Relaxed structures from a DFT study of interstitial Ru in GaAl7N8 (Cm)

They can include metastable forms and reference structures, such as a clean host or a free molecule. Learned potentials proposed many of the starting structures, and made any amorphous part.

A periodic cell (Al28Ga4N32Ru, charge -3, net moment 1 μB), relaxed in HSE06:
65
Lattice="-5.0094 -6.2314 -5.3961 5.0094 -6.2314 5.3961 -5.0098 -6.2314 5.3975" pbc="T T T"
Al -5.007 -7.827 -2.747
Al -2.589 -6.25 -1.897
N -4.448 -6.245 -1.882
Al -2.519 -9.367 -1.816
Al -2.487 -3.135 -1.802
N -4.399 -9.239 -1.666
N -2.149 -6.271 -0.102
N -6.927 -12.482 0.039
N -1.922 -9.365 -0.008
Al -0.023 -9.389 0.007
N -6.973 -9.325 0.01
Al -4.905 -6.25 -0.026
Al -0.005 -3.16 0.006
N -1.925 -3.122 0.006
Al -5.024 -12.476 0.082
Ga -5.048 -9.28 0.092
Al -7.557 -10.89 0.874
N -4.421 -10.894 0.917
Al -2.533 -10.911 0.882
N 0.584 -10.937 0.876
Al -2.452 -7.805 0.91
Al -2.454 -4.698 0.908
N 0.578 -1.531 0.86
N -4.353 -7.742 0.983
N 0.658 -8.221 1.145
N 0.793 -4.066 1.34
Ru 0.671 -6.164 1.458
Al -5.029 -14.084 2.636
N -1.889 -14.053 2.665
N -6.933 -14.045 2.666
N -6.947 -10.913 2.65
Al -5.027 -10.869 2.678
N -1.895 -10.902 2.666
Al -0.003 -10.91 2.656
Al -4.969 -7.774 2.733
N -1.923 -7.824 2.743
Al -0.035 -7.909 2.818
N -1.949 -4.645 2.758
Al -0.057 -4.533 2.896
N -4.314 -12.517 3.209
Al 2.454 -6.236 3.507
N -4.414 -15.568 3.607
Al -2.532 -15.541 3.621
Al -2.456 -12.483 3.575
Al -2.513 -9.386 3.605
N 0.634 -9.444 3.639
N -4.381 -9.329 3.584
N -4.346 -6.23 3.577
Al -2.46 -6.245 3.625
N 0.567 -6.242 3.753
Ga -5.204 -12.116 4.867
N -1.756 -12.485 5.318
N -1.928 -9.391 5.381
Ga -0.007 -9.425 5.423
N 3.011 -6.239 5.372
Ga 4.952 -6.239 5.363
Al -2.557 -7.853 6.274
N 0.598 -7.831 6.286
Al 2.487 -7.802 6.279
Al -2.555 -13.953 6.353
Al -2.508 -10.969 6.37
N 0.657 -10.962 6.356
Al 0.056 -10.917 8.124
N -1.827 -14.057 8.151
N -1.79 -10.893 8.17

A periodic cell (Al28Ga4N32Ru, charge -4), relaxed in HSE06:
65
Lattice="-5.0094 -6.2314 -5.3961 5.0094 -6.2314 5.3961 -5.0098 -6.2314 5.3975" pbc="T T T"
Al -4.997 -7.844 -2.762
N -4.432 -6.253 -1.9
Al -2.564 -6.239 -1.887
Al -2.526 -9.37 -1.819
Al -2.49 -3.134 -1.803
N -4.403 -9.25 -1.657
N -2.186 -6.287 -0.08
N -6.942 -12.486 0.039
N -1.931 -9.371 -0.007
Al -0.031 -9.39 0.004
N -6.979 -9.325 -0.001
Al -4.87 -6.251 -0.039
N -1.963 -3.091 0.011
Al -5.039 -12.468 0.116
Ga -5.054 -9.291 0.106
N 0.565 -1.561 0.841
Al -7.576 -10.887 0.861
Al -2.549 -10.913 0.895
N 0.568 -10.947 0.859
Al -2.458 -7.81 0.914
Al -2.444 -4.695 0.891
N -4.438 -10.891 0.958
N -4.36 -7.745 0.976
N 0.659 -8.242 1.153
Ru 0.681 -6.19 1.448
N 0.819 -4.069 1.351
N -6.984 -10.9 2.621
Al 0.009 -10.913 2.648
Al -5.024 -14.074 2.657
N -1.873 -14.058 2.662
N -6.933 -14.047 2.668
N -1.881 -10.9 2.667
Al -4.968 -7.755 2.721
N -1.908 -7.815 2.74
Al -5.043 -10.861 2.764
Al -0.027 -7.905 2.825
N -1.941 -4.647 2.751
Al -0.044 -4.552 2.892
N -4.27 -12.537 3.203
N -4.341 -9.264 3.547
Al 2.436 -6.236 3.496
N -4.41 -15.572 3.608
Al -2.525 -15.541 3.612
Al -2.446 -12.489 3.579
Al -2.5 -9.375 3.599
N 0.63 -9.446 3.643
N -4.343 -6.217 3.573
Al -2.457 -6.244 3.621
N 0.553 -6.244 3.788
Ga -5.197 -11.973 4.869
N -1.722 -12.487 5.313
Al -5.037 -9.483 5.347
N -1.922 -9.397 5.379
Ga -0.005 -9.421 5.429
Ga 4.943 -6.261 5.358
N 3 -6.232 5.371
Al -2.555 -13.946 6.346
Al -2.573 -7.869 6.273
N 0.582 -7.83 6.3
Al 2.473 -7.788 6.288
Al -2.501 -10.986 6.369
N 0.66 -10.957 6.358
Al 0.059 -10.911 8.122
N -1.825 -14.055 8.151
N -1.784 -10.894 8.175

A periodic cell (Al28Ga4N32Ru), relaxed in HSE06:
65
Lattice="-5.0094 -6.2314 -5.3961 5.0094 -6.2314 5.3961 -5.0098 -6.2314 5.3975" pbc="T T T"
Al -4.95 -7.81 -2.661
Al -2.35 -3.154 -1.988
N -4.363 -9.38 -1.83
Al -2.474 -9.361 -1.793
N -4.393 -6.234 -1.806
Al -2.497 -6.229 -1.807
N -1.872 -12.414 -0.018
N -6.967 -9.355 0.001
Ga -5.019 -9.322 -0.012
N -1.874 -9.334 -0.005
Al -5.013 -6.259 -0.013
N -1.98 -6.207 0
Ga -0.042 -6.194 0.014
N -1.997 -3.086 0
Al -0.036 -3.107 0.005
Al -5.044 -12.378 0.115
N 0.612 -7.782 0.846
Al -7.518 -10.913 0.897
Al -2.48 -10.883 0.885
N 0.629 -10.915 0.853
N -4.365 -10.847 0.911
N -4.368 -7.757 0.88
Al -2.497 -7.789 0.872
Al -2.539 -4.653 0.904
N 0.59 -1.596 0.929
N 0.547 -4.629 0.96
N -4.212 -13.632 1.219
Al 0.017 -10.952 2.623
Al -0.036 -7.846 2.579
N -6.908 -14.029 2.71
N -6.82 -10.982 2.651
Al -4.947 -10.927 2.69
N -1.897 -10.909 2.695
Al -4.95 -7.778 2.654
N -1.92 -7.817 2.676
N -1.919 -4.669 2.703
Al -0.03 -4.692 2.736
Al -4.996 -13.977 2.789
N -1.811 -14.025 2.814
N 0.799 -9.415 3.134
N -4.344 -6.247 3.535
N -4.412 -15.587 3.595
Al -2.514 -15.585 3.606
Al -2.49 -12.454 3.622
N -4.372 -12.421 3.645
Al -2.546 -9.361 3.569
N -4.446 -9.342 3.599
N 0.553 -6.275 3.608
Al -2.459 -6.246 3.589
Al 2.549 -6.247 3.57
Ru 1.177 -8.068 4.691
Al -4.983 -15.587 5.393
N -1.904 -12.443 5.406
N -2.103 -9.392 5.411
Ga -4.964 -6.243 5.351
N -1.916 -6.243 5.406
Ga -0.248 -9.546 5.476
Al -2.505 -14.012 6.273
Al -2.589 -10.952 6.335
N 0.578 -10.997 6.347
Al -2.525 -7.783 6.319
Al 2.652 -7.659 6.464
N -1.799 -13.985 8.006
N -1.9 -10.914 8.095
Al 0.003 -10.924 8.125

A periodic cell (Al28Ga4N32Ru, charge +4, net moment 2 μB), relaxed in DD-RSH-CAM:
65
Lattice="-5.0094 -6.2314 -5.3961 5.0094 -6.2314 5.3961 -5.0098 -6.2314 5.3975" pbc="T T T"
Al -4.865 -7.598 -2.567
N -4.464 -9.348 -1.945
Al -2.497 -9.348 -1.802
Al -2.476 -6.18 -1.779
Al -2.492 -3.116 -1.828
N -4.372 -6.124 -1.723
Al -5.049 -12.458 0.028
N -6.941 -12.441 -0.007
Ga -0.025 -12.442 -0.012
N -6.977 -9.348 0.008
Ga -5.048 -9.348 0.007
N -1.929 -9.348 -0.013
Al -0.017 -9.348 0.022
Ga -0.024 -6.253 -0.012
N -1.957 -6.228 0.004
N -2.037 -3.116 0.123
Al -7.524 -10.89 0.921
N -4.403 -10.94 0.882
Al -2.512 -10.895 0.873
N 0.611 -10.884 0.923
N -4.403 -7.756 0.882
Al -2.512 -7.8 0.873
N 0.611 -7.812 0.923
Al -2.683 -4.819 0.91
N 0.581 -4.612 0.958
N 0.581 -1.62 0.958
Ru -0.817 -3.116 1.549
N -1.849 -14.083 2.651
N -6.952 -13.999 2.737
N -6.887 -10.889 2.716
Al -4.992 -10.908 2.668
N -1.861 -10.942 2.656
Al 0.024 -10.881 2.691
Al -4.992 -7.788 2.668
N -1.861 -7.754 2.656
Al 0.024 -7.814 2.691
N -1.849 -4.612 2.651
Al -5.051 -14.021 2.754
Al 0.144 -4.866 2.829
Al -2.401 -9.348 3.408
N -4.306 -9.348 3.464
N -4.449 -15.579 3.613
N -4.378 -12.461 3.557
Al -2.496 -12.435 3.598
N 0.61 -9.348 3.591
Al -2.496 -6.26 3.597
Al 2.533 -6.284 3.617
N -4.378 -6.234 3.557
Al -2.589 -15.579 3.674
N 0.637 -6.34 3.673
Al -4.11 -9.348 5.232
N -1.932 -12.486 5.389
Al -0.04 -12.469 5.425
N -2.14 -9.348 5.365
Ga -0.045 -9.348 5.391
N 3.052 -6.236 5.401
Al -2.515 -14.037 6.317
Al 2.326 -7.645 6.306
Al -2.426 -10.98 6.355
N 0.489 -10.93 6.351
N 0.489 -7.766 6.351
Al -2.426 -7.716 6.355
N -1.878 -14.038 8.112
N -1.943 -10.928 8.133
Al -0.042 -10.907 8.15

A periodic cell (Al28Ga4N32Ru, charge +3, net moment 1 μB), relaxed in DD-RSH-CAM:
65
Lattice="-5.0094 -6.2314 -5.3961 5.0094 -6.2314 5.3961 -5.0098 -6.2314 5.3975" pbc="T T T"
Al -4.885 -7.596 -2.582
N -4.453 -9.348 -1.931
Al -2.495 -9.348 -1.803
Al -2.475 -6.183 -1.778
Al -2.481 -3.116 -1.777
N -4.373 -6.128 -1.729
Al -5.044 -12.462 0.028
N -1.958 -12.468 0.007
N -6.938 -12.439 -0.009
N -6.977 -9.348 0.006
Ga -5.045 -9.348 0.002
N -1.932 -9.348 -0.01
Al -0.019 -9.348 0.019
N -1.958 -6.227 0.007
Ga -0.022 -6.246 -0.012
N -2.075 -3.116 0.108
Al -7.523 -10.889 0.922
N -4.404 -10.939 0.883
Al -2.511 -10.903 0.878
N 0.61 -10.881 0.921
N -4.404 -7.757 0.883
Al -2.511 -7.793 0.878
N 0.61 -7.815 0.921
Al -2.651 -4.758 0.877
N 0.607 -4.639 0.95
N 0.607 -1.594 0.95
Ru -0.767 -3.117 1.633
N -1.875 -14.063 2.664
N -6.944 -13.999 2.736
Al -5.043 -14.017 2.744
N -6.892 -10.887 2.714
Al -4.998 -10.908 2.668
N -1.864 -10.939 2.661
Al 0.023 -10.879 2.691
Al -4.998 -7.788 2.668
N -1.864 -7.757 2.661
Al 0.023 -7.817 2.691
N -1.875 -4.632 2.664
Al 0.124 -4.868 2.814
Al -2.407 -9.348 3.425
N -4.312 -9.348 3.464
N -4.452 -15.579 3.612
N -4.381 -12.458 3.555
Al -2.496 -12.45 3.588
N 0.605 -9.348 3.586
Al 2.534 -6.281 3.618
N -4.381 -6.238 3.555
Al -2.496 -6.245 3.588
Al -2.588 -15.579 3.665
N 0.637 -6.337 3.667
Al -4.163 -9.348 5.242
N -1.928 -12.488 5.387
Al -0.034 -12.465 5.424
N -2.145 -9.348 5.367
Ga -0.036 -9.348 5.394
Ga 4.987 -6.218 5.384
Al -2.514 -14.038 6.318
N 0.496 -10.935 6.346
N 0.496 -7.761 6.346
Al 2.358 -7.705 6.273
Al -2.436 -10.98 6.35
Al -2.436 -7.715 6.35
N -1.882 -14.04 8.11
N -1.934 -10.927 8.132
Al -0.034 -10.91 8.14

A periodic cell (Al28Ga4N32Ru, charge +2), relaxed in DD-RSH-CAM:
65
Lattice="-5.0094 -6.2314 -5.3961 5.0094 -6.2314 5.3961 -5.0098 -6.2314 5.3975" pbc="T T T"
Al -4.865 -7.573 -2.565
N -4.412 -9.347 -1.87
Al -2.47 -9.347 -1.804
Al -2.447 -6.191 -1.788
Al -2.465 -3.115 -1.82
N -4.343 -6.105 -1.726
Al -5.014 -12.497 0.036
N -1.934 -12.46 0.005
N -6.965 -9.346 0.016
Ga -5.027 -9.347 0.006
N -1.909 -9.346 -0.005
Al 0.001 -9.347 0.018
N -1.933 -6.233 0.005
N -1.873 -3.115 -0.005
Al -7.503 -10.909 0.914
N -4.384 -10.95 0.874
Al -2.491 -10.9 0.892
N 0.626 -10.878 0.925
Al -2.491 -7.793 0.892
N 0.626 -7.816 0.924
N -4.384 -7.743 0.874
Al -2.55 -4.723 0.882
N 0.591 -4.617 0.936
N 0.592 -1.613 0.935
Ru -0.71 -3.114 1.798
Al -4.979 -10.927 2.64
Al -4.979 -7.766 2.64
N -6.928 -14.006 2.71
Al -5.015 -14.021 2.722
N -1.866 -14.02 2.713
N -6.867 -10.897 2.697
N -1.866 -10.913 2.683
Al 0.026 -10.863 2.697
N -1.866 -7.78 2.684
Al 0.026 -7.83 2.697
N -1.865 -4.673 2.713
Al 0.142 -4.889 2.831
N -4.334 -9.346 3.441
Al -2.442 -9.347 3.541
N -4.434 -15.578 3.614
N -4.372 -12.458 3.557
Al -2.48 -12.443 3.6
N 0.651 -9.346 3.575
Al -2.481 -6.25 3.6
Al 2.562 -6.27 3.608
N -4.372 -6.235 3.557
Al -2.565 -15.578 3.665
N 0.666 -6.357 3.67
Al -4.849 -9.347 5.141
Ga -5.011 -18.68 5.394
Ga -5.01 -12.476 5.394
N -1.911 -12.453 5.401
Al -0.004 -12.428 5.432
N -1.975 -9.347 5.377
Ga -0.004 -9.347 5.397
N -1.911 -6.24 5.401
Al -2.494 -14.015 6.31
Al -2.484 -10.898 6.306
N 0.6 -10.919 6.348
Al -2.484 -7.795 6.306
N 0.599 -7.774 6.348
Al 2.459 -7.738 6.278
N -1.858 -14.027 8.093
N -1.918 -10.919 8.105
Al -0.005 -10.903 8.119

A periodic cell (Al28Ga4N32Ru, charge +1, net moment 1 μB), relaxed in DD-RSH-CAM:
65
Lattice="-5.0094 -6.2314 -5.3961 5.0094 -6.2314 5.3961 -5.0098 -6.2314 5.3975" pbc="T T T"
Ga -5.008 -6.229 -5.39
Al -4.857 -7.652 -2.537
Al -2.426 -9.346 -1.764
Al -2.449 -6.197 -1.796
N -4.305 -9.347 -1.747
N -4.346 -6.131 -1.737
N -1.938 -3.115 -0.161
Al -5.006 -12.498 0.033
N -1.934 -12.462 0.001
N -6.952 -9.346 0.019
Ga -5.001 -9.347 0.042
N -1.871 -9.346 0.032
Al 0.02 -9.347 0.028
N -1.934 -6.231 0.001
Ga 0.001 -6.232 0.007
N -4.377 -10.963 0.899
Al -7.497 -10.922 0.895
Al -2.485 -10.907 0.901
N 0.635 -10.883 0.921
Al -2.485 -7.786 0.901
N 0.635 -7.81 0.921
N -4.377 -7.73 0.899
Al -2.532 -4.691 0.859
N 0.587 -4.619 0.934
N 0.587 -1.611 0.934
Ru -0.812 -3.115 1.783
N -6.909 -14.011 2.711
Al -4.998 -14.019 2.718
N -1.889 -13.991 2.748
N -6.876 -10.911 2.667
Al -4.986 -10.928 2.653
N -1.873 -10.913 2.689
Al 0.014 -10.886 2.688
Al -4.986 -7.765 2.653
N -1.873 -7.78 2.689
Al 0.014 -7.807 2.688
N -1.889 -4.702 2.748
Al 0.152 -4.81 2.86
N -4.342 -9.347 3.455
N 0.611 -9.347 3.535
Al 2.502 -9.347 3.499
N -4.428 -15.578 3.618
N -4.38 -12.454 3.565
Al -2.486 -12.442 3.601
Al -2.449 -9.346 3.551
Al -2.486 -6.251 3.601
Al 2.56 -6.265 3.601
N -4.38 -6.239 3.565
Al -2.551 -15.578 3.66
N 0.663 -6.33 3.659
Al -4.926 -9.346 5.146
N -1.904 -12.439 5.401
Al 0.004 -12.426 5.429
N -1.963 -9.346 5.38
Ga 0.006 -9.347 5.38
N -1.904 -6.254 5.401
Al -2.487 -14.003 6.291
Al -2.495 -10.889 6.31
N 0.612 -10.914 6.339
Al -2.495 -7.804 6.31
N 0.612 -7.779 6.339
Al 2.478 -7.771 6.255
N -1.866 -14.013 8.063
N -1.9 -10.914 8.107
Al 0.011 -10.905 8.114

A periodic cell (Al28Ga4N32Ru, net moment 2 μB), relaxed in DD-RSH-CAM:
65
Lattice="-5.0094 -6.2314 -5.3961 5.0094 -6.2314 5.3961 -5.0098 -6.2314 5.3975" pbc="T T T"
Al -4.963 -7.793 -2.673
Al -2.347 -3.177 -1.911
Al -2.474 -9.351 -1.797
N -4.364 -9.345 -1.835
N -4.399 -6.228 -1.802
Al -2.501 -6.23 -1.806
N -6.935 -12.462 0.005
N -1.901 -12.437 -0.004
N -6.967 -9.352 0.006
Ga -5.016 -9.328 -0.012
N -1.885 -9.341 -0.002
Al -5.006 -6.266 -0.003
N -1.972 -6.223 -0.004
Ga -0.029 -6.198 -0.001
N -1.87 -3.132 0.011
Al -5.064 -12.371 0.074
N 0.608 -7.787 0.848
Al -7.525 -10.906 0.902
N -4.375 -10.868 0.912
Al -2.49 -10.895 0.891
N 0.621 -10.906 0.859
N -4.383 -7.764 0.895
Al -2.511 -7.793 0.874
Al -2.506 -4.66 0.901
N 0.579 -4.64 0.941
N 0.611 -1.588 0.932
N -4.271 -13.714 1.164
Al 0.009 -10.948 2.625
Al -0.06 -7.807 2.573
N -6.903 -14.022 2.712
N -6.829 -10.974 2.659
Al -4.951 -10.92 2.69
N -1.896 -10.908 2.697
Al -4.966 -7.781 2.671
N -1.929 -7.801 2.673
N -1.915 -4.66 2.705
Al -0.021 -4.64 2.702
Al -4.997 -13.979 2.782
N -1.83 -14.024 2.783
N 0.766 -9.413 3.168
N 0.593 -6.165 3.549
N -4.409 -15.582 3.597
Al -2.511 -15.578 3.608
Al -2.48 -12.457 3.619
N -4.363 -12.426 3.617
Al -2.526 -9.354 3.574
N -4.422 -9.342 3.588
N -4.356 -6.249 3.55
Al -2.473 -6.234 3.587
Al 2.546 -6.209 3.574
Ru 1.08 -8.046 4.633
Al -4.992 -15.585 5.392
N -1.899 -12.457 5.412
N -2.098 -9.397 5.424
Al -4.98 -9.348 5.403
Ga -4.979 -6.247 5.367
Ga -0.241 -9.57 5.534
Al -2.509 -14.02 6.293
Al -2.574 -10.959 6.34
Al -2.513 -7.779 6.32
N 0.605 -11.018 6.365
Al 2.633 -7.739 6.416
N -1.833 -13.997 8.052
N -1.875 -10.896 8.094
Al 0.019 -10.927 8.135

A periodic cell (Al28Ga4N32Ru, charge -1, net moment 1 μB), relaxed in DD-RSH-CAM:
65
Lattice="-5.0094 -6.2314 -5.3961 5.0094 -6.2314 5.3961 -5.0098 -6.2314 5.3975" pbc="T T T"
Al -5.02 -7.781 -2.684
Al -2.347 -3.142 -1.939
Al -2.509 -9.356 -1.787
N -4.401 -9.328 -1.836
N -4.435 -6.212 -1.804
Al -2.533 -6.212 -1.805
N -6.945 -12.458 0.017
Al -5.057 -12.419 0.047
N -1.913 -12.418 0.03
Al 0.009 -9.354 0.015
N -6.986 -9.344 -0.001
Ga -5.036 -9.345 -0.012
N -1.903 -9.334 0.006
N -2.001 -6.208 -0.01
Ga -0.057 -6.169 -0.031
N -1.855 -3.146 0.004
N 0.6 -10.939 0.823
N 0.582 -7.742 0.791
Al -7.55 -10.894 0.913
N -4.38 -10.898 0.906
Al -2.492 -10.884 0.91
N -4.403 -7.77 0.879
Al -2.537 -7.782 0.865
Al -2.533 -4.649 0.904
N 0.557 -4.644 0.946
N 0.591 -1.585 0.944
Al -0.083 -7.784 2.517
Al 0.013 -10.914 2.613
N -6.937 -14.016 2.744
N -1.895 -14.018 2.723
N -6.821 -10.976 2.662
Al -4.953 -10.916 2.683
N -1.894 -10.885 2.715
Al -4.954 -7.777 2.668
N -1.96 -7.785 2.653
N -1.933 -4.651 2.71
Al -0.042 -4.637 2.707
Al -5.031 -13.983 2.795
N 0.875 -9.384 2.891
N -4.44 -15.585 3.613
Al -2.541 -15.565 3.597
Al -2.489 -12.453 3.604
N -4.371 -12.425 3.593
N -4.407 -9.343 3.588
Al -2.494 -9.335 3.616
N -4.358 -6.267 3.574
Al 2.49 -6.257 3.636
Al -2.479 -6.228 3.599
N 0.566 -6.144 3.561
Ru 0.931 -8.176 4.498
N -1.92 -12.454 5.407
Al -0.02 -12.476 5.401
Al -4.979 -9.346 5.407
Ga -5.009 -6.27 5.373
N -2.146 -9.39 5.492
Ga -0.278 -9.507 5.75
Al -2.535 -14.02 6.306
Al -2.542 -7.763 6.346
Al 2.513 -7.762 6.303
Al -2.597 -10.969 6.368
N 0.582 -11.04 6.436
N 0.602 -7.626 6.52
N -1.802 -13.966 8.041
N -1.909 -10.92 8.134
Al -0.012 -10.955 8.187

A periodic cell (Al28Ga4N32Ru, charge -2), relaxed in DD-RSH-CAM:
65
Lattice="-5.0094 -6.2314 -5.3961 5.0094 -6.2314 5.3961 -5.0098 -6.2314 5.3975" pbc="T T T"
Al -5.023 -7.769 -2.698
Al -2.456 -3.063 -1.855
Al -2.503 -9.36 -1.783
N -4.398 -9.311 -1.84
N -4.438 -6.197 -1.797
Al -2.534 -6.195 -1.802
Ga -0.057 -6.136 -0.062
N -6.943 -12.436 0.031
Al -5.05 -12.406 0.033
N -1.919 -12.433 0.03
Ga -5.044 -9.355 -0.022
N -6.993 -9.344 -0.007
N -1.899 -9.34 0.012
Al 0.015 -9.347 0.028
Al -5.028 -6.296 0.016
N -1.997 -6.207 -0.011
N -1.796 -3.157 0.036
Ga -0.002 -0.056 -0.001
N 0.579 -7.702 0.736
N 0.593 -10.946 0.824
Al -7.56 -10.878 0.937
N -4.386 -10.888 0.906
Al -2.493 -10.897 0.912
N -4.394 -7.807 0.877
Al -2.534 -7.784 0.863
Al -2.526 -4.652 0.911
N 0.574 -4.638 0.937
N 0.635 -1.586 0.953
Al -0.074 -7.712 2.468
Al 0.019 -10.872 2.622
N -1.959 -7.762 2.646
N -1.901 -14.016 2.706
N -6.858 -10.923 2.699
Al -4.979 -10.888 2.685
N -1.887 -10.881 2.714
Al -4.942 -7.785 2.674
N -1.923 -4.647 2.717
Al -0.033 -4.615 2.691
N -6.934 -14.008 2.761
Al -5.03 -13.984 2.788
N 0.834 -9.296 2.781
N 0.583 -6.112 3.51
N -4.441 -15.593 3.617
Al -2.543 -15.559 3.589
Al -2.491 -12.451 3.591
N -4.375 -12.404 3.571
N -4.373 -9.338 3.59
Al -2.461 -9.326 3.625
N -4.352 -6.286 3.61
Al 2.468 -6.313 3.64
Al -2.478 -6.22 3.613
Ru 0.748 -8.163 4.517
N -1.916 -12.467 5.402
Al -4.944 -9.338 5.408
N -2.112 -9.418 5.506
Ga -0.206 -9.728 5.671
Al 2.456 -7.795 6.249
Al -2.545 -14.032 6.317
Al -2.484 -7.777 6.346
Al -2.586 -10.982 6.383
N 0.608 -11.176 6.521
N 0.589 -7.589 6.53
N -1.779 -13.967 8.028
Al -0.022 -10.982 8.228
N -1.91 -10.933 8.153

A periodic cell (Al28Ga4N32Ru, charge -3, net moment 1 μB), relaxed in DD-RSH-CAM:
65
Lattice="-5.0094 -6.2314 -5.3961 5.0094 -6.2314 5.3961 -5.0098 -6.2314 5.3975" pbc="T T T"
Al -5.006 -7.825 -2.743
N -4.447 -6.244 -1.88
Al -2.589 -6.247 -1.894
Al -2.517 -9.363 -1.813
Al -2.489 -3.134 -1.802
N -4.398 -9.241 -1.672
N -2.151 -6.269 -0.102
N -6.927 -12.48 0.037
N -1.92 -9.364 -0.004
Al -0.018 -9.397 0.01
N -6.971 -9.326 0.008
Al -4.906 -6.249 -0.023
Al -0.003 -3.156 0.005
N -1.927 -3.119 0.008
Al -5.022 -12.475 0.084
Ga -5.044 -9.283 0.087
Al -7.558 -10.887 0.874
N -4.421 -10.893 0.92
Al -2.534 -10.912 0.884
N 0.584 -10.944 0.88
Al -2.459 -7.802 0.91
Al -2.462 -4.697 0.906
N 0.578 -1.53 0.865
N -4.358 -7.744 0.979
N 0.661 -8.236 1.149
N 0.789 -4.069 1.332
Ru 0.675 -6.172 1.459
Al -5.027 -14.08 2.635
N -6.948 -10.911 2.649
N -1.888 -14.053 2.665
N -6.932 -14.043 2.667
Al -5.027 -10.872 2.682
N -1.894 -10.902 2.667
Al -0.002 -10.91 2.658
Al -4.968 -7.772 2.729
N -1.92 -7.823 2.743
Al -0.031 -7.91 2.814
N -1.944 -4.645 2.756
Al -0.05 -4.534 2.885
N -4.315 -12.515 3.207
Al 2.457 -6.236 3.51
N -4.415 -15.57 3.604
Al -2.532 -15.543 3.621
Al -2.459 -12.484 3.575
Al -2.513 -9.384 3.606
N 0.632 -9.444 3.64
N -4.38 -9.326 3.58
N -4.347 -6.23 3.576
Al -2.462 -6.244 3.622
N 0.57 -6.242 3.759
Ga -5.211 -12.117 4.856
N -1.756 -12.485 5.319
N -1.929 -9.389 5.383
Ga -0.007 -9.422 5.421
N 3.015 -6.238 5.373
Ga 4.957 -6.241 5.363
Al -2.557 -7.852 6.276
N 0.596 -7.83 6.287
Al 2.484 -7.8 6.28
Al -2.557 -13.957 6.356
Al -2.514 -10.967 6.373
N 0.652 -10.959 6.355
Al 0.054 -10.919 8.122
N -1.824 -14.057 8.153
N -1.791 -10.891 8.173

A periodic cell (Al28Ga4N32Ru, charge -4), relaxed in DD-RSH-CAM:
65
Lattice="-5.0094 -6.2314 -5.3961 5.0094 -6.2314 5.3961 -5.0098 -6.2314 5.3975" pbc="T T T"
Al -4.996 -7.841 -2.758
N -4.434 -6.251 -1.898
Al -2.568 -6.238 -1.885
Al -2.524 -9.367 -1.816
Al -2.494 -3.134 -1.802
N -4.402 -9.252 -1.662
N -2.186 -6.286 -0.081
N -6.941 -12.484 0.037
N -1.928 -9.37 -0.003
Al -0.026 -9.399 0.008
N -6.976 -9.326 -0.002
Al -4.874 -6.25 -0.035
N -1.966 -3.09 0.011
Al -5.036 -12.468 0.117
Ga -5.05 -9.293 0.101
N 0.567 -1.559 0.847
N 0.57 -10.954 0.864
Al -7.575 -10.885 0.864
Al -2.549 -10.913 0.898
Al -2.465 -7.806 0.913
Al -2.451 -4.695 0.889
N -4.438 -10.89 0.957
N -4.365 -7.746 0.973
N 0.664 -8.259 1.159
N 0.817 -4.072 1.347
Ru 0.68 -6.197 1.449
N -6.985 -10.901 2.623
Al -5.021 -14.069 2.655
N -1.873 -14.059 2.662
N -6.932 -14.045 2.668
N -1.88 -10.9 2.669
Al 0.009 -10.912 2.651
Al -4.967 -7.754 2.718
N -1.905 -7.815 2.74
N -1.935 -4.646 2.749
Al -5.041 -10.862 2.766
Al -0.025 -7.907 2.819
Al -0.036 -4.552 2.883
N -4.271 -12.535 3.2
N -4.34 -9.262 3.543
Al 2.441 -6.236 3.5
N -4.411 -15.573 3.606
Al -2.526 -15.543 3.612
Al -2.449 -12.489 3.578
Al -2.501 -9.373 3.6
N 0.626 -9.445 3.644
N -4.344 -6.218 3.571
Al -2.459 -6.243 3.618
N 0.558 -6.244 3.791
Ga -5.206 -11.966 4.852
N -1.724 -12.485 5.313
Al -5.035 -9.485 5.346
N -1.923 -9.395 5.381
Ga -0.005 -9.419 5.427
Ga 4.949 -6.263 5.358
N 3.003 -6.232 5.374
Al -2.558 -13.949 6.348
Al -2.573 -7.868 6.273
N 0.58 -7.83 6.299
Al 2.471 -7.788 6.287
Al -2.508 -10.984 6.372
N 0.655 -10.954 6.358
Al 0.058 -10.914 8.121
N -1.823 -14.055 8.154
N -1.784 -10.892 8.178

A periodic cell (Al28Ga4N32Ru), relaxed in DD-RSH-CAM:
65
Lattice="-5.0094 -6.2314 -5.3961 5.0094 -6.2314 5.3961 -5.0098 -6.2314 5.3975" pbc="T T T"
Al -4.955 -7.809 -2.664
Al -2.356 -3.158 -1.986
N -4.364 -9.378 -1.833
Al -2.474 -9.36 -1.794
N -4.394 -6.235 -1.807
Al -2.498 -6.229 -1.808
N -1.872 -12.411 -0.013
N -6.967 -9.353 0
Ga -5.016 -9.322 -0.011
N -1.877 -9.333 -0.005
Al -5.011 -6.259 -0.012
N -1.981 -6.208 -0.001
Ga -0.039 -6.196 0.012
N -1.994 -3.09 0.001
Al -0.033 -3.108 0.008
Al -5.041 -12.379 0.116
N 0.612 -7.784 0.846
Al -7.517 -10.911 0.895
Al -2.481 -10.882 0.888
N 0.632 -10.912 0.851
N -4.366 -10.849 0.914
N -4.369 -7.755 0.884
Al -2.499 -7.788 0.873
Al -2.539 -4.654 0.904
N 0.592 -1.597 0.929
N 0.551 -4.631 0.961
N -4.215 -13.63 1.215
Al 0.02 -10.951 2.619
Al -0.033 -7.849 2.578
N -6.906 -14.029 2.71
N -6.822 -10.98 2.651
Al -4.95 -10.925 2.691
N -1.895 -10.907 2.696
Al -4.955 -7.777 2.657
N -1.917 -7.817 2.677
N -1.917 -4.67 2.703
Al -0.028 -4.692 2.734
Al -4.991 -13.974 2.785
N -1.815 -14.023 2.807
N 0.797 -9.416 3.131
N -4.345 -6.247 3.535
N -4.412 -15.585 3.593
Al -2.512 -15.584 3.605
Al -2.489 -12.453 3.622
N -4.371 -12.418 3.641
Al -2.546 -9.359 3.571
N -4.444 -9.341 3.599
N 0.553 -6.278 3.61
Al -2.46 -6.246 3.589
Al 2.547 -6.247 3.578
Ru 1.176 -8.078 4.688
Al -4.984 -15.587 5.391
N -1.904 -12.444 5.406
N -2.1 -9.391 5.412
Ga -4.964 -6.242 5.353
N -1.914 -6.244 5.407
Ga -0.243 -9.545 5.474
Al -2.505 -14.013 6.275
Al -2.587 -10.95 6.336
N 0.578 -10.997 6.347
Al -2.525 -7.784 6.32
Al 2.643 -7.659 6.458
N -1.805 -13.987 8.013
N -1.901 -10.915 8.097
Al 0.004 -10.925 8.125
